Relaxed surfaces of Sc3SbO7 (C2221)

Miller indices refer to the conventional cell with roughly a = 7.2 Å, b = 10.1 Å, c = 7.2 Å. A slab's termination, or an adsorbate's site, needn't be the most stable one. Unless it was free, the lattice is the bulk crystal's, which may come from another functional.

A (011) slab (42 O, 6 Sb and 18 Sc atoms), relaxed in r2SCAN with the first 22 atoms held:
66
Lattice="7.1424 0 0 0 12.2549 0 0 0 22.668" pbc="T T F"
O 3.571 8.519 9.108
O 4.958 11.119 9.09
O 2.074 11.09 9.178
O 0 8.136 9.379
O 3.571 1.888 9.465
O 1.497 5.226 9.549
O 5.756 5.318 9.551
Sc 1.91 7.234 9.979
Sc 5.232 7.271 10.032
Sc 5.232 0.886 10.135
Sc 3.38 4.078 10.084
Sb 7.136 4.078 10.084
Sc 0.191 10.206 10.084
Sb 3.578 10.206 10.084
Sc 1.91 0.923 10.188
O 5.756 2.839 10.616
O 1.497 2.931 10.618
O 3.571 6.269 10.702
O 0 0.021 10.788
O 2.074 9.322 10.989
O 4.958 9.293 11.077
O 3.571 11.893 11.059
O 0.012 0.21 6.138
O 1.566 3.025 6.319
O 5.52 2.989 6.386
O 5.142 9.307 6.566
O 2.252 9.5 6.56
O 3.594 0.072 6.793
O 7.14 5.993 6.787
Sb 0.024 1.99 6.991
Sb 3.585 8.287 7.143
Sc 5.504 11.434 7.144
Sc 1.684 11.467 7.169
Sc 1.617 4.893 7.34
Sc 3.777 2.009 7.395
Sc 5.549 4.93 7.433
Sc 6.905 8.158 7.354
O 2.25 6.942 7.502
O 5.037 7.032 7.674
O 0.008 10.294 7.854
O 3.584 4.204 7.984
O 5.72 1.147 8.142
O 1.331 1.122 8.225
O 0.002 3.651 8.196
O 1.335 7.033 11.944
O 0 4.506 11.971
O 5.722 7.012 12.023
O 3.58 3.952 12.184
O 0.01 10.116 12.312
O 5.033 1.129 12.493
O 2.243 1.208 12.666
Sc 5.544 3.23 12.734
Sc 6.904 0.003 12.813
Sc 1.613 3.264 12.827
Sc 3.774 6.15 12.772
Sc 1.685 8.945 12.999
Sc 5.505 8.979 13.024
Sb 3.586 12.123 13.024
Sb 0.023 6.167 13.177
O 7.135 2.164 13.379
O 3.595 8.084 13.375
O 2.26 10.904 13.612
O 5.147 11.108 13.6
O 1.562 5.13 13.849
O 5.519 5.168 13.781
O 0.011 7.946 14.028

A (011) slab (42 O, 6 Sb and 18 Sc atoms), relaxed in r2SCAN with the first 22 atoms held:
66
Lattice="7.1424 0 0 0 12.2549 0 0 0 22.668" pbc="T T F"
O 0.012 0.21 6.139
O 1.566 3.025 6.32
O 5.52 2.989 6.387
O 5.142 9.307 6.566
O 2.252 9.5 6.561
O 3.594 0.072 6.794
O 7.14 5.993 6.788
Sb 0.024 1.99 6.992
Sb 3.585 8.287 7.144
Sc 5.504 11.434 7.144
Sc 1.684 11.467 7.17
Sc 1.617 4.893 7.341
Sc 3.777 2.009 7.396
Sc 5.549 4.93 7.434
Sc 6.905 8.158 7.355
O 2.25 6.942 7.503
O 5.037 7.032 7.675
O 0.008 10.294 7.855
O 3.584 4.204 7.985
O 5.72 1.147 8.143
O 1.331 1.122 8.226
O 0.002 3.651 8.197
O 3.544 8.59 9.072
O 2.094 11.132 9.177
O 5.015 11.152 9.24
O 7.104 8.092 9.369
O 3.617 1.897 9.474
O 1.508 5.23 9.52
O 5.744 5.267 9.578
Sc 1.87 7.257 10.036
Sc 0.161 10.23 10.048
Sc 1.891 0.923 10.056
Sb 0.052 4.058 10.123
Sc 3.439 4.119 10.086
Sc 5.223 7.261 10.078
Sb 3.544 10.251 10.15
Sc 5.259 0.872 10.167
O 5.843 2.787 10.659
O 1.586 2.901 10.723
O 3.545 6.286 10.692
O 0.096 0.015 10.774
O 2 9.323 10.949
O 4.905 9.254 11.078
O 3.38 11.976 11.202
O 1.235 7.069 11.928
O 0.023 4.483 12.015
O 3.708 4.013 12.141
O 5.658 6.974 12.082
O 7.047 10.064 12.292
O 5.2 0.96 12.387
Sc 5.625 3.077 12.753
Sc 3.79 6.088 12.796
Sc 6.988 12.112 12.807
Sc 1.801 3.247 12.962
Sc 1.59 8.942 12.969
Sc 5.404 8.949 13.055
O 0.21 2.012 13.241
Sb 0.018 6.134 13.204
Sb 3.604 12.249 13.182
O 3.497 8.108 13.358
O 1.951 11.266 13.43
O 3.048 1.734 13.692
O 4.977 11.014 13.729
O 1.673 5.185 13.809
O 5.579 5.115 13.859
O 7.128 7.935 14.037

A (011) slab with CO added as an adsorbate (1 C, 43 O, 6 Sb and 18 Sc atoms), relaxed in r2SCAN with the first 22 atoms held:
68
Lattice="7.1424 0 0 0 12.2549 0 0 0 22.668" pbc="T T F"
O 0.012 0.21 6.139
O 1.566 3.025 6.32
O 5.52 2.989 6.387
O 5.142 9.307 6.566
O 2.252 9.5 6.561
O 3.594 0.072 6.794
O 7.14 5.993 6.788
Sb 0.024 1.99 6.992
Sb 3.585 8.287 7.144
Sc 5.504 11.434 7.144
Sc 1.684 11.467 7.17
Sc 1.617 4.893 7.341
Sc 3.777 2.009 7.396
Sc 5.549 4.93 7.434
Sc 6.905 8.158 7.355
O 2.25 6.942 7.503
O 5.037 7.032 7.675
O 0.008 10.294 7.855
O 3.584 4.204 7.985
O 5.72 1.147 8.143
O 1.331 1.122 8.226
O 0.002 3.651 8.197
O 3.53 8.6 9.063
O 2.1 11.142 9.172
O 5.031 11.142 9.264
O 7.084 8.098 9.378
O 3.634 1.895 9.48
O 1.393 5.316 9.474
O 5.679 5.222 9.595
Sc 1.856 7.258 9.957
Sc 0.155 10.247 10.036
Sc 1.895 0.932 10.054
Sc 3.796 4.045 10.109
Sb 0.077 4.057 10.124
Sc 5.222 7.251 10.114
Sc 5.272 0.88 10.184
Sb 3.538 10.248 10.15
O 5.761 2.86 10.645
O 3.518 6.299 10.62
O 1.571 2.882 10.723
O 0.095 0.042 10.765
O 1.975 9.336 10.935
O 4.865 9.212 11.092
O 3.383 11.97 11.202
O 0.053 4.501 12.004
O 1.357 7.029 11.964
O 5.64 6.922 12.131
O 3.74 4.065 12.175
O 7.008 10.082 12.261
O 5.199 0.959 12.403
Sc 3.357 6.218 12.679
Sc 6.982 12.144 12.799
Sc 5.682 3.147 12.878
Sc 1.837 3.243 12.912
Sc 1.567 9.032 12.967
Sc 5.39 8.93 13.057
O 0.242 2 13.205
Sb 0.028 6.135 13.223
Sb 3.608 12.231 13.177
O 3.447 8.18 13.359
O 1.95 11.235 13.419
O 2.984 1.691 13.676
O 1.767 5.223 13.76
O 4.968 11.002 13.753
O 0.006 7.96 14.012
O 5.9 4.954 14.078
C 5.15 2.761 15.268
O 4.979 2.753 16.379

A (011) slab with CO added as an adsorbate (1 C, 43 O, 6 Sb and 18 Sc atoms), relaxed in r2SCAN with the first 22 atoms held:
68
Lattice="7.1424 0 0 0 12.2549 0 0 0 22.668" pbc="T T F"
O 0.012 0.21 6.139
O 1.566 3.025 6.32
O 5.52 2.989 6.387
O 5.142 9.307 6.566
O 2.252 9.5 6.561
O 3.594 0.072 6.794
O 7.14 5.993 6.788
Sb 0.024 1.99 6.992
Sb 3.585 8.287 7.144
Sc 5.504 11.434 7.144
Sc 1.684 11.467 7.17
Sc 1.617 4.893 7.341
Sc 3.777 2.009 7.396
Sc 5.549 4.93 7.434
Sc 6.905 8.158 7.355
O 2.25 6.942 7.503
O 5.037 7.032 7.675
O 0.008 10.294 7.855
O 3.584 4.204 7.985
O 5.72 1.147 8.143
O 1.331 1.122 8.226
O 0.002 3.651 8.197
O 3.545 8.589 9.072
O 2.091 11.131 9.178
O 5.012 11.155 9.238
O 7.106 8.09 9.369
O 3.614 1.899 9.476
O 1.514 5.227 9.52
O 5.75 5.273 9.573
Sc 1.872 7.256 10.037
Sc 0.161 10.239 10.049
Sc 1.88 0.918 10.059
Sb 0.052 4.06 10.12
Sc 3.435 4.102 10.085
Sc 5.226 7.261 10.07
Sb 3.545 10.251 10.147
Sc 5.263 0.876 10.169
O 5.835 2.798 10.659
O 1.578 2.896 10.726
O 3.551 6.286 10.69
O 0.087 0.014 10.781
O 2.003 9.323 10.95
O 4.912 9.259 11.075
O 3.381 11.976 11.198
O 1.252 7.065 11.934
O 0.029 4.496 12.007
O 3.696 4.009 12.147
O 5.668 6.977 12.076
O 7.053 10.064 12.302
O 5.188 0.97 12.407
Sc 5.627 3.107 12.752
Sc 3.787 6.094 12.786
Sc 6.937 12.081 12.855
Sc 1.79 3.252 12.962
Sc 1.609 8.949 12.974
Sc 5.414 8.938 13.049
Sb 0.023 6.139 13.203
Sb 3.606 12.231 13.173
O 0.181 2.066 13.268
O 3.509 8.102 13.363
O 2.008 11.18 13.441
O 2.979 1.686 13.695
O 4.996 11.007 13.713
O 1.664 5.182 13.823
O 5.578 5.119 13.851
O 7.134 7.936 14.042
C 0.174 0.15 15.315
O 0.453 0.44 16.364

A (011) slab (42 O, 6 Sb and 18 Sc atoms), relaxed in r2SCAN with the first 22 atoms held:
66
Lattice="7.1424 0 0 0 12.2549 0 0 0 22.668" pbc="T T F"
O 0.012 0.21 6.139
O 1.566 3.025 6.32
O 5.52 2.989 6.387
O 5.142 9.307 6.566
O 2.252 9.5 6.561
O 3.594 0.072 6.794
O 7.14 5.993 6.788
Sb 0.024 1.99 6.992
Sb 3.585 8.287 7.144
Sc 5.504 11.434 7.144
Sc 1.684 11.467 7.17
Sc 1.617 4.893 7.341
Sc 3.777 2.009 7.396
Sc 5.549 4.93 7.434
Sc 6.905 8.158 7.355
O 2.25 6.942 7.503
O 5.037 7.032 7.675
O 0.008 10.294 7.855
O 3.584 4.204 7.985
O 5.72 1.147 8.143
O 1.331 1.122 8.226
O 0.002 3.651 8.197
O 3.528 8.603 9.063
O 2.103 11.142 9.172
O 5.035 11.14 9.269
O 7.081 8.097 9.379
O 3.638 1.896 9.479
O 1.404 5.31 9.473
O 5.68 5.222 9.595
Sc 1.85 7.263 9.961
Sc 0.155 10.251 10.035
Sc 1.899 0.933 10.054
Sb 0.081 4.056 10.119
Sc 3.767 4.054 10.106
Sc 5.22 7.248 10.121
Sc 5.273 0.876 10.189
Sb 3.538 10.248 10.156
O 3.511 6.305 10.618
O 1.575 2.882 10.721
O 5.768 2.858 10.655
O 0.101 0.038 10.765
O 1.971 9.338 10.938
O 4.861 9.207 11.097
O 3.388 11.975 11.203
O 0.058 4.505 11.992
O 1.34 7.031 11.965
O 5.621 6.909 12.144
O 3.732 4.076 12.165
O 7.003 10.078 12.271
O 5.211 0.955 12.402
Sc 3.344 6.22 12.677
Sc 5.683 3.156 12.841
Sc 6.998 12.146 12.804
Sc 1.842 3.243 12.932
Sc 1.55 9.019 12.967
Sc 5.376 8.932 13.066
O 0.243 2.007 13.212
Sb 0.009 6.117 13.231
Sb 3.61 12.247 13.184
O 3.432 8.181 13.36
O 1.933 11.278 13.412
O 3.048 1.732 13.684
O 1.756 5.226 13.761
O 4.946 10.993 13.754
O 7.131 7.943 14.018
O 5.899 4.886 14.055

A (011) slab with H2O added as an adsorbate (2 H, 43 O, 6 Sb and 18 Sc atoms), relaxed in r2SCAN with the first 22 atoms held:
69
Lattice="7.1424 0 0 0 12.2549 0 0 0 22.668" pbc="T T F"
O 0.012 0.21 6.139
O 1.566 3.025 6.32
O 5.52 2.989 6.387
O 5.142 9.307 6.566
O 2.252 9.5 6.561
O 3.594 0.072 6.794
O 7.14 5.993 6.788
Sb 0.024 1.99 6.992
Sb 3.585 8.287 7.144
Sc 5.504 11.434 7.144
Sc 1.684 11.467 7.17
Sc 1.617 4.893 7.341
Sc 3.777 2.009 7.396
Sc 5.549 4.93 7.434
Sc 6.905 8.158 7.355
O 2.25 6.942 7.503
O 5.037 7.032 7.675
O 0.008 10.294 7.855
O 3.584 4.204 7.985
O 5.72 1.147 8.143
O 1.331 1.122 8.226
O 0.002 3.651 8.197
O 3.544 8.6 9.081
O 2.099 11.109 9.182
O 5 11.155 9.242
O 7.115 8.103 9.368
O 3.623 1.887 9.468
O 1.495 5.226 9.527
O 5.744 5.268 9.566
Sc 1.903 0.923 10.049
Sc 0.181 10.233 10.012
Sb 0.033 4.043 10.128
Sc 3.409 4.125 10.072
Sc 1.864 7.25 10.058
Sc 5.225 7.26 10.059
Sc 5.271 0.861 10.153
Sb 3.545 10.247 10.188
O 3.545 6.309 10.649
O 5.814 2.781 10.67
O 1.567 2.885 10.712
O 0.13 12.242 10.749
O 2.001 9.326 11.009
O 4.96 9.286 11.088
O 3.357 11.989 11.23
O 0 4.465 12.011
O 5.656 6.948 12.044
O 1.241 7 11.964
O 3.657 4.071 12.09
O 5.292 0.884 12.355
O 7.089 10.097 12.486
Sc 5.546 3.048 12.783
Sc 3.82 6.088 12.757
Sc 7.114 12.173 12.795
Sc 1.79 3.293 12.986
Sc 1.535 8.787 13.051
Sc 5.388 8.963 13.081
Sb 3.658 0.134 13.185
Sb 7.099 6.071 13.212
O 0.208 2.074 13.272
O 3.519 8.044 13.365
O 1.871 11.802 13.547
O 3.367 1.968 13.658
O 5.502 5.067 13.833
O 4.704 10.933 13.818
O 1.567 5.129 13.889
O 7.024 7.836 14.054
H 1.952 10.641 14.737
O 1.886 9.7 15.046
H 2.774 9.437 15.32

A (011) slab with H2O added as an adsorbate (2 H, 43 O, 6 Sb and 18 Sc atoms), relaxed in r2SCAN with the first 22 atoms held:
69
Lattice="7.1424 0 0 0 12.2549 0 0 0 22.668" pbc="T T F"
O 0.012 0.21 6.139
O 1.566 3.025 6.32
O 5.52 2.989 6.387
O 5.142 9.307 6.566
O 2.252 9.5 6.561
O 3.594 0.072 6.794
O 7.14 5.993 6.788
Sb 0.024 1.99 6.992
Sb 3.585 8.287 7.144
Sc 5.504 11.434 7.144
Sc 1.684 11.467 7.17
Sc 1.617 4.893 7.341
Sc 3.777 2.009 7.396
Sc 5.549 4.93 7.434
Sc 6.905 8.158 7.355
O 2.25 6.942 7.503
O 5.037 7.032 7.675
O 0.008 10.294 7.855
O 3.584 4.204 7.985
O 5.72 1.147 8.143
O 1.331 1.122 8.226
O 0.002 3.651 8.197
O 3.567 8.586 9.075
O 2.058 11.108 9.212
O 4.94 11.219 9.221
O 0.012 8.084 9.383
O 3.577 1.891 9.483
O 1.543 5.2 9.534
O 5.815 5.325 9.536
Sc 5.268 7.272 10.026
Sc 1.839 0.89 10.068
Sc 5.247 0.904 10.141
Sc 3.408 4.041 10.088
Sb 0.045 4.067 10.11
Sc 1.91 7.228 10.057
Sc 0.17 10.21 10.153
Sb 3.548 10.243 10.15
O 5.744 2.877 10.627
O 1.523 2.861 10.729
O 3.613 6.273 10.656
O 0.021 0.058 10.794
O 2.063 9.258 10.983
O 5.017 9.324 11.032
O 3.281 11.918 11.259
O 0.03 4.507 11.993
O 1.41 6.961 12.018
O 5.757 7.012 12.024
O 3.598 3.993 12.178
O 0.033 10.1 12.313
O 5.048 1.073 12.397
Sc 5.564 3.196 12.726
Sc 3.837 6.148 12.725
Sc 6.781 12.232 12.881
Sc 1.703 3.252 12.973
Sc 1.711 8.916 13.022
Sc 5.522 8.972 13.019
Sb 0.032 6.134 13.214
Sb 3.605 12.177 13.19
O 0.046 2.108 13.269
O 3.63 8.089 13.347
O 5.121 11.07 13.618
O 2.694 1.493 13.7
O 2.328 10.844 13.702
O 5.516 5.157 13.782
O 1.495 5.063 13.971
O 0.029 7.934 14.033
H 1.259 11.532 14.655
O 0.455 12.087 14.906
H 0.811 0.711 15.096

A (011) slab with H2O added as an adsorbate (2 H, 43 O, 6 Sb and 18 Sc atoms), relaxed in r2SCAN with the first 22 atoms held:
69
Lattice="7.1424 0 0 0 12.2549 0 0 0 22.668" pbc="T T F"
O 0.012 0.21 6.139
O 1.566 3.025 6.32
O 5.52 2.989 6.387
O 5.142 9.307 6.566
O 2.252 9.5 6.561
O 3.594 0.072 6.794
O 7.14 5.993 6.788
Sb 0.024 1.99 6.992
Sb 3.585 8.287 7.144
Sc 5.504 11.434 7.144
Sc 1.684 11.467 7.17
Sc 1.617 4.893 7.341
Sc 3.777 2.009 7.396
Sc 5.549 4.93 7.434
Sc 6.905 8.158 7.355
O 2.25 6.942 7.503
O 5.037 7.032 7.675
O 0.008 10.294 7.855
O 3.584 4.204 7.985
O 5.72 1.147 8.143
O 1.331 1.122 8.226
O 0.002 3.651 8.197
O 3.522 8.601 9.064
O 2.121 11.153 9.167
O 5.045 11.128 9.272
O 7.083 8.081 9.376
O 3.638 1.89 9.474
O 1.483 5.259 9.497
O 5.712 5.24 9.595
Sc 1.855 7.281 9.968
Sc 0.137 10.259 10.023
Sc 1.91 0.935 10.051
Sb 0.069 4.057 10.115
Sc 3.511 4.155 10.106
Sc 5.224 7.229 10.141
Sc 5.272 0.876 10.174
Sb 3.54 10.243 10.16
O 3.509 6.318 10.623
O 5.878 2.776 10.67
O 1.631 2.929 10.717
O 0.114 0.027 10.753
O 1.95 9.347 10.921
O 4.875 9.192 11.089
O 3.395 11.969 11.215
O 0.043 4.514 11.984
O 1.316 7.039 11.962
O 3.752 4.071 12.165
O 5.573 6.868 12.22
O 6.974 10.09 12.273
O 5.218 0.951 12.413
Sc 5.711 3.081 12.782
Sc 3.34 6.289 12.768
Sc 7.026 12.151 12.789
Sc 1.876 3.249 12.933
Sc 1.517 9.051 12.955
Sc 5.352 8.952 13.082
O 0.296 1.974 13.166
Sb 0.023 6.112 13.229
Sb 3.608 12.253 13.195
O 3.387 8.313 13.282
O 1.91 11.311 13.408
O 3.081 1.745 13.72
O 1.738 5.223 13.769
O 4.921 10.994 13.787
O 7.127 7.932 14.03
O 6.09 4.748 14.148
H 4.949 5.388 14.694
O 4.114 6.013 14.786
H 3.429 5.597 15.316

A (011) slab with H2O added as an adsorbate (2 H, 43 O, 6 Sb and 18 Sc atoms), relaxed in r2SCAN with the first 22 atoms held:
69
Lattice="7.1424 0 0 0 12.2549 0 0 0 22.668" pbc="T T F"
O 0.012 0.21 6.139
O 1.566 3.025 6.32
O 5.52 2.989 6.387
O 5.142 9.307 6.566
O 2.252 9.5 6.561
O 3.594 0.072 6.794
O 7.14 5.993 6.788
Sb 0.024 1.99 6.992
Sb 3.585 8.287 7.144
Sc 5.504 11.434 7.144
Sc 1.684 11.467 7.17
Sc 1.617 4.893 7.341
Sc 3.777 2.009 7.396
Sc 5.549 4.93 7.434
Sc 6.905 8.158 7.355
O 2.25 6.942 7.503
O 5.037 7.032 7.675
O 0.008 10.294 7.855
O 3.584 4.204 7.985
O 5.72 1.147 8.143
O 1.331 1.122 8.226
O 0.002 3.651 8.197
O 3.547 8.589 9.07
O 2.09 11.135 9.18
O 5.001 11.161 9.232
O 7.112 8.086 9.368
O 3.609 1.893 9.473
O 1.503 5.234 9.525
O 5.743 5.266 9.577
Sc 1.88 7.249 10.036
Sc 1.878 0.924 10.057
Sb 0.048 4.059 10.129
Sc 3.462 4.109 10.091
Sc 5.23 7.265 10.061
Sc 0.162 10.224 10.055
Sb 3.542 10.253 10.146
Sc 5.256 0.878 10.159
O 5.845 2.78 10.638
O 1.599 2.918 10.721
O 3.562 6.276 10.687
O 0.077 0.011 10.763
O 2.01 9.314 10.945
O 4.916 9.266 11.066
O 3.365 11.973 11.213
O 1.279 7.053 11.939
O 0.009 4.478 12.035
O 5.694 6.989 12.053
O 3.719 3.991 12.169
O 7.062 10.061 12.267
O 5.168 0.965 12.408
Sc 5.674 3.031 12.794
Sc 3.826 6.114 12.783
Sc 6.975 12.117 12.797
Sc 1.815 3.252 12.927
Sc 1.617 8.96 12.972
Sc 5.434 8.954 13.04
O 0.271 1.945 13.133
Sb 0.039 6.154 13.206
Sb 3.599 12.209 13.192
O 3.527 8.11 13.351
O 1.977 11.185 13.443
O 5.004 11.005 13.721
O 2.952 1.645 13.783
O 1.652 5.153 13.837
O 5.576 5.239 13.911
O 0.017 7.959 14.029
H 4.11 2.438 14.767
O 5.024 2.797 14.89
H 4.988 3.735 15.144

A (101) slab (70 O, 10 Sb and 30 Sc atoms), relaxed in r2SCAN with the first 44 atoms held:
110
Lattice="9.9981 0 0 0 10.0615 0 0 0 28.5993" pbc="T T F"
Sc 2.364 0.085 12.235
Sc 4.999 2.671 12.211
Sb 0 2.54 12.341
Sc 2.635 5.162 12.281
Sc 7.634 4.939 12.41
Sb 4.999 7.561 12.35
Sc 0 7.43 12.481
Sc 7.363 10.016 12.456
O 6.318 6.382 13.122
O 8.753 1.312 13.239
O 3.68 6.78 13.523
O 1.245 1.633 13.562
O 3.717 3.783 13.603
O 6.429 3.783 13.603
O 9.186 3.783 13.603
O 1.245 5.933 13.645
O 1.282 8.814 13.603
O 5.811 8.814 13.603
O 8.569 8.814 13.603
O 3.68 0.785 13.684
O 8.753 6.254 13.968
O 6.318 1.183 14.085
Sc 0 0.136 14.726
Sc 7.634 2.626 14.796
Sc 7.363 7.612 14.75
Sb 4.999 0.005 14.857
Sc 2.635 2.404 14.926
Sb 0 5.026 14.866
Sc 4.999 4.895 14.996
Sc 2.364 7.481 14.972
O 1.319 3.847 15.637
O 3.754 8.838 15.754
O 8.679 4.245 16.038
O 1.43 1.248 16.119
O 4.187 1.248 16.119
O 8.716 1.248 16.119
O 0.812 6.279 16.119
O 3.569 6.279 16.119
O 6.281 6.279 16.119
O 6.244 9.159 16.077
O 6.244 3.398 16.16
O 8.679 8.312 16.199
O 3.754 3.719 16.483
O 1.319 8.71 16.6
Sc 9.768 2.764 7.943
O 9.16 8.713 8.438
O 1.156 1.243 8.478
O 3.647 6.507 8.625
O 8.433 4.031 8.658
O 1.056 3.89 8.832
O 6.052 9.604 8.782
O 8.649 1.464 9.019
O 6.467 6.375 9.074
O 3.932 3.723 9.348
Sc 7.371 8.254 9.373
Sb 4.945 5.348 9.49
Sb 9.932 0.002 9.559
Sc 2.246 2.544 9.779
Sc 7.378 2.798 9.846
Sc 2.643 7.485 10.006
Sc 9.891 4.976 10.131
Sc 5.079 0.054 10.293
O 1.454 9.073 10.301
O 6.054 4.161 10.831
O 8.654 9.403 10.897
O 0.737 1.3 11.009
O 3.58 1.48 11.009
O 1.416 6.318 10.958
O 4.169 6.142 11.133
O 6.324 1.414 11.178
O 8.726 3.462 11.168
O 8.796 6.233 11.237
O 6.224 8.546 11.153
O 3.713 8.749 11.403
O 1.353 3.748 11.509
Sc 7.33 4.891 17.34
Sc 5.03 7.723 17.252
Sc 2.619 0.102 17.402
Sb 4.96 2.525 17.449
Sc 2.441 5.102 17.393
Sb 9.992 7.566 17.413
Sc 9.988 2.139 17.574
Sc 7.608 9.735 17.643
O 8.704 6.202 17.969
O 6.329 1.363 18.127
O 3.603 8.636 18.397
O 6.564 8.25 18.514
O 3.597 1.793 18.587
O 1.23 3.681 18.586
O 5.748 3.997 18.554
O 1.251 6.553 18.617
O 1.178 0.809 18.653
O 8.466 3.67 18.656
O 9.245 8.73 18.737
O 3.768 5.783 18.933
O 8.703 1.081 19.045
Sc 9.73 5.113 19.385
Sc 7.258 2.461 19.633
Sc 2.733 7.532 19.698
Sc 2.169 2.434 19.934
Sb 0.015 10.033 20.192
Sb 4.96 4.747 20.279
Sc 7.642 7.58 20.262
O 1.474 8.777 20.47
O 8.855 6.137 20.678
O 5.769 6.408 20.69
O 3.362 3.843 20.799
O 6.209 3.443 20.987
O 0.741 1.547 21.058
O 8.503 9.24 21.102
